Relaxed structures from a DFT study of Zr on Ga's site in GaAl7N8 (Cm)

They can include metastable forms and reference structures, such as a clean host or a free molecule. Learned potentials proposed many of the starting structures, and made any amorphous part.

A periodic cell (Al28Ga3N32Zr, charge +1), relaxed in r2SCAN:
64
Lattice="-5.0094 -6.2314 -5.3961 5.0094 -6.2314 5.3961 -5.0098 -6.2314 5.3975" pbc="T T T"
Al -5.009 -7.825 -2.644
N -4.372 -9.371 -1.823
Al -2.481 -9.355 -1.797
N -4.416 -6.231 -1.822
Al -2.508 -6.229 -1.803
Al -2.481 -3.104 -1.797
N -6.982 -12.46 0.004
Al -5.027 -12.462 0.007
N -2.015 -12.459 -0.001
Ga -5.013 -9.35 -0.008
N -1.894 -9.352 0.004
N -6.959 -9.333 -0.008
Al -4.995 -6.23 -0.012
N -1.953 -6.23 -0.005
N -1.894 -3.108 0.004
Al -7.463 -10.862 0.933
N -4.423 -10.936 0.928
Al -2.54 -10.874 0.921
N -4.386 -7.765 0.887
Al -2.497 -7.79 0.894
N 0.624 -7.794 0.926
Al -2.496 -4.67 0.894
N 0.625 -4.666 0.925
N 0.652 -10.766 0.981
N 0.654 -1.694 0.982
Al -5.007 -7.816 2.64
N -6.898 -14.02 2.719
Al -5.004 -14.012 2.714
N -1.897 -14.024 2.698
N -6.898 -10.902 2.718
Al -5.004 -10.91 2.714
N -1.896 -10.898 2.698
N -1.888 -7.803 2.687
Al 0.007 -7.788 2.697
N -1.889 -4.657 2.688
Al 0.006 -4.67 2.695
Al 0.001 -10.867 2.752
N -4.343 -6.229 3.426
Al -2.438 -6.23 3.544
N -4.417 -15.584 3.597
Al -2.511 -15.579 3.59
N -4.377 -12.461 3.561
Al -2.484 -12.461 3.599
N -4.417 -9.339 3.597
Al -2.511 -9.343 3.591
N 0.638 -9.32 3.573
N 0.567 -6.229 3.602
Al 2.461 -6.23 3.562
Al -5.003 -15.516 5.398
Ga -5.013 -12.461 5.392
N -1.888 -12.461 5.392
Al -5.003 -9.405 5.398
N -1.948 -9.358 5.388
Ga -0.002 -9.34 5.388
Zr -4.943 -6.232 5.39
Al -2.496 -14.005 6.292
Al -2.495 -10.917 6.293
N 0.624 -10.927 6.282
Al -2.452 -7.828 6.328
N 0.588 -7.755 6.325
Al 2.471 -7.816 6.316
Al 0.002 -10.874 8.035
N -1.893 -14.009 8.093
N -1.893 -10.914 8.094

A periodic cell (Al28Ga3N32Zr, charge -1, atomic moments summing to 1.1 μB), relaxed in r2SCAN:
64
Lattice="-5.0094 -6.2314 -5.3961 5.0094 -6.2314 5.3961 -5.0098 -6.2314 5.3975" pbc="T T T"
Al -5.029 -7.839 -2.648
N -4.379 -9.382 -1.803
Al -2.493 -9.351 -1.8
N -4.438 -6.23 -1.813
Al -2.531 -6.23 -1.83
Al -2.492 -3.109 -1.8
Al -5.01 -12.461 0.001
N -1.966 -12.461 0.002
Ga -5.017 -9.378 0
N -6.957 -9.339 -0.004
N -1.914 -9.339 -0.002
Al -0.017 -9.293 0.014
Al -5.004 -6.23 -0.003
N -1.984 -6.23 -0.014
Ga -0.03 -6.23 -0.017
Al -0.016 -3.167 0.014
N -1.914 -3.121 -0.001
Al -7.523 -10.873 0.939
N -4.393 -10.943 0.938
Al -2.48 -10.918 0.9
N -4.404 -7.783 0.872
Al -2.518 -7.795 0.896
N 0.612 -7.772 0.905
Al -2.518 -4.665 0.896
N 0.612 -4.687 0.905
N 0.644 -10.632 1.062
N 0.644 -1.827 1.062
Al -5.024 -7.799 2.64
N -6.887 -14.019 2.723
Al -4.998 -14.016 2.707
N -1.916 -14.033 2.72
N -6.887 -10.903 2.723
Al -4.998 -10.906 2.707
N -1.916 -10.889 2.72
Al -0.019 -10.852 2.747
N -1.873 -7.806 2.676
Al 0.019 -7.786 2.689
N -1.873 -4.653 2.677
Al 0.019 -4.674 2.689
N -4.328 -6.23 3.281
Al -2.472 -6.23 3.53
N -4.428 -15.589 3.599
Al -2.523 -15.599 3.6
N -4.381 -12.461 3.56
Al -2.488 -12.461 3.599
N -4.428 -9.333 3.599
Al -2.523 -9.323 3.6
N 0.63 -9.309 3.593
N 0.592 -6.23 3.592
Al 2.513 -6.23 3.614
N -1.897 -12.461 5.398
N -1.948 -9.352 5.393
Ga -0.007 -9.313 5.396
Zr -4.642 -6.23 5.395
N -1.935 -6.23 5.383
Al -2.512 -14.012 6.291
Al -2.512 -10.91 6.291
N 0.605 -10.908 6.268
Al -2.513 -7.818 6.335
Al 2.529 -7.773 6.296
N 0.616 -7.748 6.334
Al -0.015 -10.892 8.036
N -1.911 -14.019 8.084
N -1.911 -10.903 8.084

A periodic cell (Al28Ga3N32Zr, charge -3, atomic moments summing to 1 μB), relaxed in r2SCAN:
64
Lattice="-5.0094 -6.2314 -5.3961 5.0094 -6.2314 5.3961 -5.0098 -6.2314 5.3975" pbc="T T T"
Al -5.011 -7.806 -2.671
Al -7.523 -9.389 -1.829
N -4.401 -9.334 -1.783
Al -2.526 -9.328 -1.795
N -4.442 -6.242 -1.759
Al -2.541 -6.242 -1.778
Al -2.527 -3.155 -1.795
N -6.815 -12.473 0.049
N -6.979 -9.382 -0.039
Ga -5.042 -9.333 0.031
N -1.964 -9.331 0.016
N -2.009 -6.241 0.02
Ga -0.053 -6.242 -0.022
N -1.963 -3.151 0.016
N -2.22 -12.472 0.087
N 0.563 -7.847 0.83
N 0.564 -4.636 0.831
Al -7.485 -10.917 0.934
N -4.432 -10.909 0.948
Al -2.545 -10.889 0.923
N 0.686 -10.789 1.038
N -4.451 -7.759 0.967
Al -2.546 -7.788 0.957
Al -2.546 -4.693 0.956
N 0.685 -1.693 1.038
N -6.901 -14 2.742
Al -5.014 -14.039 2.714
N -1.901 -14.039 2.711
N -6.901 -10.945 2.742
Al -5.015 -10.906 2.714
N -1.901 -10.906 2.711
Al -0.001 -10.909 2.725
N -1.774 -7.85 2.671
Al 0.109 -7.834 2.66
N -1.773 -4.631 2.67
Al 0.108 -4.649 2.659
Al -5.124 -7.696 2.799
N -3.946 -6.236 3.351
N -4.393 -12.472 3.543
N -4.401 -15.578 3.557
Al -2.501 -12.473 3.576
N -4.401 -9.367 3.557
N 0.607 -9.38 3.614
Al -2.513 -9.325 3.567
Al -2.185 -6.24 3.578
N 0.599 -6.241 3.552
Al 2.704 -6.242 3.562
Zr -5.016 -6.241 5.096
Al -5.05 -15.683 5.349
Al -5.05 -9.262 5.349
N -1.94 -12.473 5.381
Al -0.03 -12.473 5.444
Ga -0.034 -9.38 5.428
N -1.971 -9.331 5.358
Al 0.139 -6.241 5.395
Al -2.574 -14.066 6.228
Al -2.574 -10.88 6.229
Al -2.476 -7.797 6.33
N 0.578 -7.805 6.345
Al 2.465 -7.824 6.319
N 0.559 -10.954 6.361
N -2.072 -14.152 7.984
N -2.069 -10.795 7.985
Al -0.113 -11.017 8.194

A periodic cell (Al28Ga3N32Zr, charge -3, atomic moments summing to 2 μB), relaxed in r2SCAN:
64
Lattice="-5.0094 -6.2314 -5.3961 5.0094 -6.2314 5.3961 -5.0098 -6.2314 5.3975" pbc="T T T"
Al -4.972 -7.814 -2.677
Al -7.512 -9.365 -1.823
N -4.39 -9.368 -1.805
Al -2.505 -9.347 -1.808
N -4.423 -6.241 -1.753
Al -2.518 -6.242 -1.784
Al -2.505 -3.135 -1.808
Al -0.038 -9.491 -0.026
N -6.953 -9.361 -0.038
Ga -5.023 -9.332 0.02
N -1.97 -9.292 -0.002
N -1.982 -6.241 0.016
Ga -0.026 -6.241 -0.011
N -1.97 -3.19 -0.002
Al -0.038 -2.991 -0.026
Al -7.432 -10.931 0.913
Al -2.528 -10.868 0.882
N 0.577 -7.856 0.851
Al -2.548 -7.781 0.933
Al -2.548 -4.701 0.932
N 0.577 -4.626 0.851
N -4.439 -10.874 0.969
N -4.439 -7.761 0.954
N 0.77 -10.783 1.057
N 0.77 -1.699 1.057
Al 0.029 -7.825 2.648
Al 0.029 -4.656 2.647
N -6.879 -14.01 2.741
Al -5 -14.039 2.726
N -1.875 -14.032 2.691
N -6.878 -10.935 2.741
Al -5 -10.907 2.727
N -1.874 -10.914 2.69
Al 0.038 -10.9 2.719
N -1.847 -7.832 2.68
N -1.847 -4.65 2.68
Al -5.048 -7.76 2.809
N -4.15 -6.241 3.37
N 0.561 -6.241 3.48
Al 2.509 -6.241 3.536
N -4.382 -15.567 3.583
N -4.371 -12.473 3.551
Al -2.479 -12.473 3.57
N -4.382 -9.379 3.583
Al -2.502 -9.349 3.573
N 0.62 -9.346 3.591
Al -2.353 -6.241 3.593
Zr 4.765 -6.241 5.309
N -1.933 -12.472 5.381
Al -0.024 -12.473 5.445
N -1.943 -9.352 5.358
Ga -0.013 -9.383 5.416
N -1.769 -6.241 5.403
Al 0.258 -6.241 5.384
N 2.482 -6.241 5.395
Al -2.551 -14.06 6.245
Al -2.552 -10.885 6.245
Al -2.422 -7.782 6.309
Al 2.481 -7.845 6.279
N 0.57 -10.953 6.35
N 0.57 -7.84 6.365
N -1.973 -14.078 8.015
N -1.973 -10.867 8.015
Al -0.039 -10.954 8.205

A periodic cell (Al28Ga3N32Zr, charge -2, atomic moments summing to 0.6 μB), relaxed in r2SCAN:
64
Lattice="-5.0094 -6.2314 -5.3961 5.0094 -6.2314 5.3961 -5.0098 -6.2314 5.3975" pbc="T T T"
Al -5.037 -7.845 -2.64
Al -2.573 -6.23 -1.954
Al -7.519 -9.386 -1.776
N -4.379 -9.387 -1.79
Al -2.488 -9.354 -1.802
N -4.482 -6.23 -1.792
Al -2.488 -3.104 -1.802
N -2.006 -6.23 -0.064
N -1.936 -12.462 0.024
N -6.971 -9.381 0.025
Ga -5.035 -9.396 0.015
N -1.92 -9.335 -0.01
Al -0.026 -9.274 0.002
Ga -0.05 -6.23 -0.036
Al -0.028 -3.186 0.004
N -1.922 -3.125 -0.01
Zr -9.584 -12.464 0.051
N -4.359 -10.945 0.939
Al -2.453 -10.912 0.912
N -4.412 -7.784 0.88
Al -2.525 -7.789 0.865
N 0.613 -7.76 0.893
Al -2.526 -4.671 0.865
N 0.613 -4.701 0.893
Al -7.563 -11 0.988
N 0.59 -10.586 1.065
N 0.581 -1.878 1.07
N -1.861 -7.811 2.642
N -1.862 -4.647 2.642
N -6.845 -14.056 2.741
Al -4.977 -14.022 2.703
N -1.922 -14.04 2.745
N -6.844 -10.866 2.743
Al -4.976 -10.899 2.704
N -1.92 -10.88 2.744
Al -5.008 -7.794 2.657
Al 0.032 -7.785 2.678
Al 0.031 -4.673 2.679
Al -0.025 -10.847 2.752
N -4.296 -6.227 3.309
Al -2.429 -6.23 3.497
N -4.409 -15.594 3.601
N -4.37 -12.461 3.556
Al -2.481 -12.46 3.614
N -4.409 -9.327 3.602
Al -2.51 -9.302 3.62
N 0.63 -9.304 3.603
N 0.641 -6.229 3.567
Al 2.546 -6.229 3.623
N -1.822 -6.222 5.263
N -1.903 -12.46 5.416
Al -0.005 -12.461 5.405
N -1.962 -9.307 5.42
Ga -0.026 -9.294 5.41
Al 0.045 -6.228 5.372
Al -2.51 -14.032 6.295
Al -2.51 -10.889 6.295
N 0.596 -10.905 6.276
Al 2.556 -7.78 6.309
N 0.648 -7.745 6.333
Al -2.56 -7.688 6.38
N -1.894 -14.014 8.089
N -1.895 -10.907 8.089
Al 0 -10.894 8.052

A periodic cell (Al28Ga3N32Zr, charge -2, atomic moments summing to 1.5 μB), relaxed in r2SCAN:
64
Lattice="-5.0094 -6.2314 -5.3961 5.0094 -6.2314 5.3961 -5.0098 -6.2314 5.3975" pbc="T T T"
Al -5.019 -7.728 -2.72
Al -7.515 -9.36 -1.796
N -4.388 -9.342 -1.822
Al -2.505 -9.341 -1.807
Al -2.533 -6.229 -1.845
Al -2.505 -3.118 -1.807
N -4.407 -6.23 -1.689
Ga -5.003 -9.358 -0.013
N -6.936 -9.341 -0.007
N -1.914 -9.335 -0.007
Al -0.013 -9.268 -0.006
N -1.973 -6.229 -0.014
Ga -0.027 -6.229 -0.026
Al -0.013 -3.191 -0.006
N -1.914 -3.123 -0.007
Zr -9.684 -12.461 0.121
Al -5.003 -6.229 0.054
N -4.39 -10.937 0.923
Al -2.47 -10.926 0.893
N -4.399 -7.785 0.919
Al -2.516 -7.793 0.894
N 0.615 -7.756 0.897
Al -2.516 -4.665 0.895
N 0.615 -4.703 0.897
Al -7.506 -10.884 0.954
N 0.701 -10.532 1.04
N 0.7 -1.927 1.04
N -6.857 -14.024 2.733
Al -4.978 -14.017 2.696
N -1.928 -14.035 2.717
Al -0.009 -10.963 2.676
N -6.857 -10.897 2.734
Al -4.978 -10.904 2.696
N -1.927 -10.887 2.717
Al -5.021 -7.798 2.682
N -1.876 -7.804 2.674
Al 0.019 -7.809 2.679
N -1.877 -4.655 2.675
Al 0.018 -4.65 2.679
N -4.34 -6.229 3.355
Al -2.472 -6.229 3.532
N -4.413 -15.576 3.595
N -4.37 -12.461 3.553
Al -2.474 -12.461 3.597
N -4.413 -9.345 3.595
Al -2.506 -9.329 3.601
N 0.621 -9.349 3.573
N 0.581 -6.229 3.567
Al 2.494 -6.229 3.592
N -1.897 -12.46 5.409
N -1.927 -9.348 5.389
Ga 0.006 -9.332 5.383
N -1.919 -6.229 5.358
Al 0.016 -6.229 5.38
N 2.989 -6.229 5.362
Al -2.511 -14.024 6.288
Al -2.511 -10.897 6.288
N 0.61 -10.906 6.314
Al -2.498 -7.805 6.35
N 0.619 -7.753 6.319
Al 2.539 -7.764 6.289
N -1.912 -14.022 8.082
N -1.912 -10.899 8.082
Al -0.011 -10.892 8.077

A periodic cell (Al28Ga3N32Zr, atomic moments summing to 0.6 μB), relaxed in r2SCAN:
64
Lattice="-5.0094 -6.2314 -5.3961 5.0094 -6.2314 5.3961 -5.0098 -6.2314 5.3975" pbc="T T T"
Al -5.019 -7.825 -2.68
N -4.375 -9.368 -1.83
Al -2.487 -9.354 -1.802
N -4.424 -6.232 -1.82
Al -2.517 -6.23 -1.809
Al -2.487 -3.103 -1.796
Zr -9.804 -12.379 -0.04
Ga -5.01 -9.358 -0.02
N -6.953 -9.328 -0.014
N -1.91 -9.343 0
Al -0.01 -9.301 0.008
Al -5.001 -6.233 -0.011
N -1.968 -6.228 -0.007
Ga -0.015 -6.229 -0.012
N -1.907 -3.109 0.001
Al -0.007 -3.148 0.008
N -4.426 -10.938 0.929
Al -2.524 -10.903 0.894
Al -7.464 -10.846 0.941
N -4.396 -7.777 0.875
Al -2.508 -7.793 0.892
N 0.618 -7.79 0.908
Al -2.509 -4.662 0.891
N 0.617 -4.669 0.903
N 0.677 -10.704 1.04
N 0.648 -1.731 0.993
Al -5.017 -7.818 2.634
N -6.894 -14.018 2.718
Al -5.001 -14.024 2.71
N -1.908 -14.029 2.7
N -6.889 -10.902 2.726
Al -4.999 -10.911 2.714
N -1.906 -10.896 2.697
N -1.875 -7.81 2.677
Al 0.016 -7.792 2.687
N -1.879 -4.651 2.677
Al 0.014 -4.667 2.681
Al -0.008 -10.864 2.757
N -4.314 -6.258 3.344
Al -2.44 -6.229 3.518
N -4.421 -15.601 3.601
Al -2.515 -15.585 3.588
N -4.379 -12.468 3.557
Al -2.485 -12.464 3.589
N -4.42 -9.34 3.594
Al -2.515 -9.34 3.585
N 0.633 -9.318 3.584
N 0.564 -6.23 3.589
Al 2.48 -6.219 3.594
N -1.894 -12.46 5.387
N -1.95 -9.354 5.381
Ga -0.005 -9.332 5.395
N -1.991 -6.229 5.394
Al -0.011 -6.234 5.397
N 2.998 -6.223 5.389
Al -2.504 -14.004 6.288
Al -2.507 -10.913 6.282
N 0.612 -10.923 6.279
Al -2.491 -7.834 6.332
N 0.594 -7.756 6.33
Al 2.504 -7.778 6.296
Al -0.014 -10.904 8.044
N -1.906 -14.01 8.086
N -1.91 -10.908 8.076

A periodic cell (Al56Ga7N64Zr, charge +1), relaxed in r2SCAN:
128
Lattice="-10.0192 -6.2314 0.0014 10.0192 -6.2314 -0.0014 -0.0004 -6.2314 10.7936" pbc="T T T"
N -1.903 -9.347 0.003
Al 0.001 -9.286 0.003
N -6.984 -6.232 0.002
Al -5.027 -6.231 0
Al 5.01 -6.232 0
Al 0.001 -3.178 0.003
N -1.903 -3.117 0.003
Al -2.532 -10.877 0.923
Al 2.558 -10.864 0.932
Al -7.461 -7.831 0.933
N -4.416 -7.754 0.92
Al -2.516 -7.786 0.909
N 0.617 -7.798 0.927
Al 2.51 -7.775 0.908
N 5.615 -7.758 0.925
Al 7.488 -7.818 0.921
N -4.417 -4.708 0.92
Al -2.516 -4.678 0.909
N 0.616 -4.665 0.927
Al 2.51 -4.689 0.907
N 5.614 -4.704 0.925
N 0.652 -10.778 0.98
N 0.652 -1.686 0.98
N -1.892 -10.902 2.7
N 3.12 -10.907 2.714
N -6.9 -7.789 2.716
Al -5 -7.788 2.711
N -1.903 -7.794 2.699
Al 0 -7.783 2.704
N 3.11 -7.786 2.701
Al 5.006 -7.787 2.707
N 8.127 -7.793 2.698
Al -5 -4.675 2.711
N -1.903 -4.67 2.699
Al -0.001 -4.68 2.704
N 3.11 -4.679 2.7
Al 5.006 -4.676 2.706
Al 0.002 -10.874 2.755
Al -10.018 -7.821 2.757
Al -2.491 -12.463 3.602
N 0.594 -12.463 3.592
Al 2.505 -12.463 3.6
Al -7.492 -9.356 3.607
Al 7.502 -9.351 3.595
N -4.416 -9.349 3.597
Al -2.517 -9.344 3.596
N 0.63 -9.33 3.575
Al 2.527 -9.34 3.605
N 5.603 -9.346 3.596
N -4.381 -6.232 3.564
Al -2.487 -6.232 3.6
N 0.591 -6.232 3.595
Al 2.494 -6.232 3.592
N 5.637 -6.231 3.557
N 0.63 -3.134 3.575
N -1.9 -12.463 5.397
Al 0.003 -12.463 5.405
N 3.05 -12.463 5.396
Ga 5.004 -12.462 5.397
N 3.111 -9.352 5.4
N -6.908 -9.343 5.401
Al -5.003 -9.348 5.398
N -1.959 -9.348 5.394
Ga -0.008 -9.35 5.396
Al 5.016 -9.346 5.397
N 8.06 -9.347 5.393
Ga 10.011 -9.344 5.395
N -1.901 -6.232 5.402
Al 0.006 -6.231 5.387
N 3.055 -6.232 5.393
Ga 5.008 -6.231 5.393
Al -2.502 -14.017 6.301
N 0.612 -13.989 6.321
Al 2.507 -14.023 6.303
Al -7.504 -10.897 6.291
N -4.393 -10.873 6.318
Al -2.503 -10.909 6.301
N 0.612 -10.936 6.32
Al 2.507 -10.903 6.303
N 5.622 -10.872 6.319
Al 7.512 -10.908 6.295
N -4.397 -7.821 6.32
Al -2.508 -7.787 6.295
N 0.622 -7.763 6.295
Al 2.516 -7.798 6.29
N 5.626 -7.82 6.316
N 0.622 -4.7 6.294
Al 0.001 -7.818 8.041
Al 0.001 -4.645 8.041
N -1.902 -14.016 8.098
Al -0.002 -14.013 8.096
N 3.107 -14.024 8.096
N -6.899 -10.89 8.089
Al -4.999 -10.896 8.091
N -1.902 -10.91 8.098
Al -0.002 -10.913 8.096
N 3.107 -10.902 8.096
Al 5.003 -10.901 8.092
N 8.127 -10.912 8.095
Al -5.016 -7.793 8.093
N -1.893 -7.783 8.096
N 3.121 -7.806 8.087
Al 5.02 -7.798 8.089
N 0.667 -6.231 8.839
Al -7.445 -12.463 8.94
Al -2.489 -15.577 8.989
N 0.589 -15.585 8.997
Al 2.501 -15.573 8.986
N -4.437 -12.463 8.997
Al -2.523 -12.463 8.99
N 0.622 -12.463 8.959
Al 2.519 -12.463 8.992
N 5.589 -12.463 8.988
Al 7.473 -12.464 8.956
Al 2.501 -9.353 8.986
N 5.639 -9.351 8.954
N -4.38 -9.343 8.955
Al -2.489 -9.35 8.989
N 0.589 -9.341 8.997
N 3.057 -15.566 10.786
Ga 5.008 -15.572 10.783
Zr -9.949 -12.465 10.788
N -1.97 -12.464 10.79
Ga -0.015 -12.463 10.789
N 3.109 -12.464 10.791
N 8.026 -12.463 10.788
N 3.057 -9.361 10.786
Ga 5.008 -9.353 10.783

A periodic cell (Al28Ga3N32Zr, charge +1), relaxed in HSE06:
64
Lattice="-5.0094 -6.2314 -5.3961 5.0094 -6.2314 5.3961 -5.0098 -6.2314 5.3975" pbc="T T T"
Al -5.008 -7.821 -2.649
N -4.374 -9.368 -1.824
Al -2.48 -9.353 -1.797
N -4.416 -6.23 -1.82
Al -2.508 -6.23 -1.804
Al -2.48 -3.106 -1.797
N -6.983 -12.461 0.004
Al -5.024 -12.462 0.006
Ga -5.012 -9.35 -0.009
N -1.897 -9.353 0.005
N -6.957 -9.334 -0.007
Al -4.997 -6.23 -0.011
N -1.954 -6.23 -0.005
Ga -0.005 -6.23 -0.006
N -1.897 -3.107 0.004
Al -7.463 -10.864 0.932
N -4.42 -10.934 0.927
Al -2.535 -10.878 0.92
N -4.389 -7.766 0.889
Al -2.497 -7.79 0.895
N 0.622 -7.795 0.921
Al -2.497 -4.67 0.895
N 0.622 -4.664 0.921
N 0.648 -10.782 0.971
N 0.648 -1.678 0.971
Al -5.007 -7.813 2.645
N -6.899 -14.02 2.717
Al -5.003 -14.013 2.713
N -1.897 -14.025 2.699
N -6.899 -10.902 2.717
Al -5.003 -10.909 2.714
N -1.897 -10.897 2.699
Al 0.002 -10.87 2.747
N -1.889 -7.801 2.688
Al 0.007 -7.789 2.694
N -1.89 -4.658 2.689
Al 0.007 -4.67 2.694
N -4.349 -6.23 3.448
Al -2.44 -6.23 3.545
N -4.416 -15.585 3.598
Al -2.51 -15.581 3.592
N -4.378 -12.461 3.562
Al -2.482 -12.461 3.598
N -4.416 -9.337 3.598
Al -2.51 -9.341 3.592
N 0.635 -9.323 3.572
N 0.57 -6.229 3.6
Al 2.464 -6.23 3.566
Al -5.005 -15.522 5.398
N -1.89 -12.461 5.393
Al -5.005 -9.4 5.398
N -1.947 -9.357 5.389
Ga -0.002 -9.341 5.387
Zr -4.938 -6.231 5.39
N 3.019 -6.229 5.395
Al -2.496 -14.006 6.293
Al -2.496 -10.917 6.293
N 0.621 -10.925 6.285
Al -2.454 -7.826 6.327
N 0.59 -7.757 6.323
Al 2.475 -7.812 6.316
Al 0.002 -10.878 8.041
N -1.896 -14.01 8.094
N -1.896 -10.913 8.094

A periodic cell (Al28Ga3N32Zr, charge -1, net moment 2 μB), relaxed in HSE06:
64
Lattice="-5.0094 -6.2314 -5.3961 5.0094 -6.2314 5.3961 -5.0098 -6.2314 5.3975" pbc="T T T"
Al -5.03 -7.839 -2.652
Al -7.531 -9.367 -1.798
N -4.379 -9.38 -1.803
Al -2.489 -9.353 -1.796
N -4.432 -6.23 -1.819
Al -2.526 -6.23 -1.825
Al -2.489 -3.106 -1.796
Al -5.023 -12.461 0.005
N -1.976 -12.461 0.003
Ga -5.014 -9.372 0.001
N -6.953 -9.335 -0.007
N -1.915 -9.341 0.002
Al -0.017 -9.296 0.015
Al -5.004 -6.23 -0.01
N -1.979 -6.23 -0.011
Ga -0.026 -6.23 -0.014
Al -0.018 -3.164 0.015
N -1.915 -3.118 0.001
Al -7.514 -10.862 0.94
N -4.401 -10.94 0.937
Al -2.485 -10.919 0.899
N -4.4 -7.779 0.873
Al -2.513 -7.796 0.896
N 0.615 -7.774 0.905
Al -2.513 -4.663 0.896
N 0.616 -4.686 0.905
N 0.65 -10.64 1.058
N 0.65 -1.819 1.057
Al -5.027 -7.798 2.64
N -6.889 -14.02 2.725
Al -4.998 -14.02 2.71
N -1.918 -14.033 2.718
N -6.889 -10.902 2.725
Al -4.998 -10.903 2.71
N -1.918 -10.889 2.718
Al -0.021 -10.853 2.744
N -1.874 -7.806 2.678
Al 0.018 -7.785 2.689
N -1.874 -4.653 2.678
Al 0.019 -4.674 2.689
N -4.327 -6.23 3.283
Al -2.47 -6.23 3.529
N -4.426 -15.593 3.601
N -4.383 -12.461 3.561
Al -2.486 -12.461 3.595
N -4.426 -9.33 3.601
Al -2.522 -9.324 3.598
N 0.63 -9.31 3.593
N 0.587 -6.23 3.597
Al 2.51 -6.23 3.617
N -1.896 -12.461 5.392
N -1.943 -9.356 5.389
Ga -0.004 -9.319 5.397
Zr -4.647 -6.23 5.388
N -1.958 -6.23 5.389
Al -2.507 -14.009 6.288
Al -2.507 -10.913 6.289
N 0.609 -10.912 6.269
Al -2.505 -7.829 6.336
N 0.609 -7.751 6.333
Al 2.524 -7.771 6.295
Al -0.018 -10.893 8.036
N -1.916 -14.017 8.083
N -1.916 -10.905 8.083

A periodic cell (Al28Ga3N32Zr, charge -3, net moment 4 μB), relaxed in HSE06:
64
Lattice="-5.0094 -6.2314 -5.3961 5.0094 -6.2314 5.3961 -5.0098 -6.2314 5.3975" pbc="T T T"
Al -4.97 -7.813 -2.678
Al -7.509 -9.363 -1.823
N -4.388 -9.368 -1.802
Al -2.501 -9.353 -1.805
N -4.422 -6.241 -1.752
Al -2.518 -6.241 -1.783
Al -2.501 -3.129 -1.805
Al -0.033 -9.489 -0.027
N -6.953 -9.36 -0.038
Ga -5.024 -9.332 0.019
N -1.965 -9.299 0.003
N -1.979 -6.241 0.016
Ga -0.025 -6.241 -0.011
N -1.965 -3.183 0.003
Al -0.033 -2.993 -0.027
N 0.575 -7.854 0.849
N 0.575 -4.628 0.849
Al -7.438 -10.93 0.915
Al -2.533 -10.868 0.889
Al -2.546 -7.782 0.931
Al -2.546 -4.7 0.931
N -4.441 -10.875 0.968
N -4.438 -7.763 0.951
N 0.759 -10.789 1.052
N 0.759 -1.693 1.052
Al 0.031 -7.824 2.648
Al 0.031 -4.658 2.648
N -6.882 -14.012 2.744
Al -5.002 -14.038 2.726
N -1.873 -14.031 2.689
N -6.882 -10.933 2.744
Al -5.002 -10.907 2.725
N -1.873 -10.914 2.689
Al 0.04 -10.901 2.719
N -1.847 -7.832 2.679
N -1.847 -4.65 2.679
Al -5.044 -7.763 2.805
N -4.159 -6.241 3.371
N 0.567 -6.241 3.484
Al 2.514 -6.241 3.543
N -4.381 -15.566 3.582
N -4.372 -12.472 3.552
Al -2.478 -12.472 3.568
N -4.381 -9.379 3.582
Al -2.5 -9.35 3.573
N 0.621 -9.345 3.594
Al -2.358 -6.241 3.591
Zr 4.765 -6.241 5.294
N -1.933 -12.473 5.378
Al -0.023 -12.473 5.445
N -1.944 -9.353 5.359
Ga -0.015 -9.382 5.415
N -1.784 -6.241 5.403
Al 0.256 -6.241 5.385
N 2.497 -6.241 5.404
Al -2.552 -14.058 6.245
Al -2.552 -10.887 6.245
N 0.571 -10.951 6.347
Al -2.429 -7.784 6.311
Al 2.477 -7.845 6.285
N 0.568 -7.839 6.364
N -1.97 -14.074 8.014
N -1.97 -10.871 8.014
Al -0.034 -10.951 8.201

A periodic cell (Al28Ga3N32Zr, charge -2, net moment 3 μB), relaxed in HSE06:
64
Lattice="-5.0094 -6.2314 -5.3961 5.0094 -6.2314 5.3961 -5.0098 -6.2314 5.3975" pbc="T T T"
Al -5.016 -7.731 -2.725
Al -7.515 -9.359 -1.796
N -4.388 -9.343 -1.821
Al -2.503 -9.34 -1.805
Al -2.527 -6.229 -1.835
Al -2.503 -3.118 -1.805
N -4.403 -6.229 -1.699
Ga -5.001 -9.354 -0.012
N -6.932 -9.336 -0.009
N -1.919 -9.334 -0.005
Al -0.018 -9.267 -0.007
Al -5.001 -6.229 0.047
N -1.968 -6.229 -0.008
Ga -0.024 -6.23 -0.023
Al -0.018 -3.192 -0.007
N -1.919 -3.124 -0.005
Zr -9.681 -12.461 0.129
Al -7.504 -10.875 0.949
N -4.394 -10.935 0.923
Al -2.471 -10.927 0.891
N -4.398 -7.783 0.92
Al -2.514 -7.792 0.898
N 0.617 -7.758 0.897
Al -2.514 -4.667 0.898
N 0.617 -4.701 0.897
N 0.702 -10.535 1.033
N 0.702 -1.924 1.033
N -6.862 -14.022 2.73
Al -4.98 -14.019 2.699
N -1.926 -14.036 2.714
Al -0.007 -10.96 2.671
N -6.862 -10.899 2.73
Al -4.979 -10.903 2.699
N -1.926 -10.885 2.714
Al -5.022 -7.794 2.683
N -1.877 -7.804 2.678
Al 0.019 -7.807 2.68
N -1.877 -4.654 2.678
Al 0.019 -4.652 2.68
N -4.338 -6.229 3.366
Al -2.468 -6.229 3.537
N -4.412 -15.579 3.595
N -4.37 -12.461 3.555
Al -2.472 -12.461 3.589
N -4.412 -9.342 3.595
Al -2.506 -9.331 3.6
N 0.621 -9.347 3.575
N 0.581 -6.229 3.571
Al 2.495 -6.229 3.591
N -1.895 -12.461 5.4
N -1.923 -9.354 5.388
Ga 0.008 -9.337 5.384
N -1.932 -6.229 5.368
Al 0.01 -6.229 5.382
N 2.986 -6.229 5.36
Al -2.507 -14.018 6.285
Al -2.507 -10.903 6.285
N 0.612 -10.908 6.316
Al -2.495 -7.815 6.346
N 0.615 -7.755 6.319
Al 2.538 -7.762 6.287
N -1.917 -14.024 8.08
N -1.916 -10.897 8.08
Al -0.013 -10.896 8.08
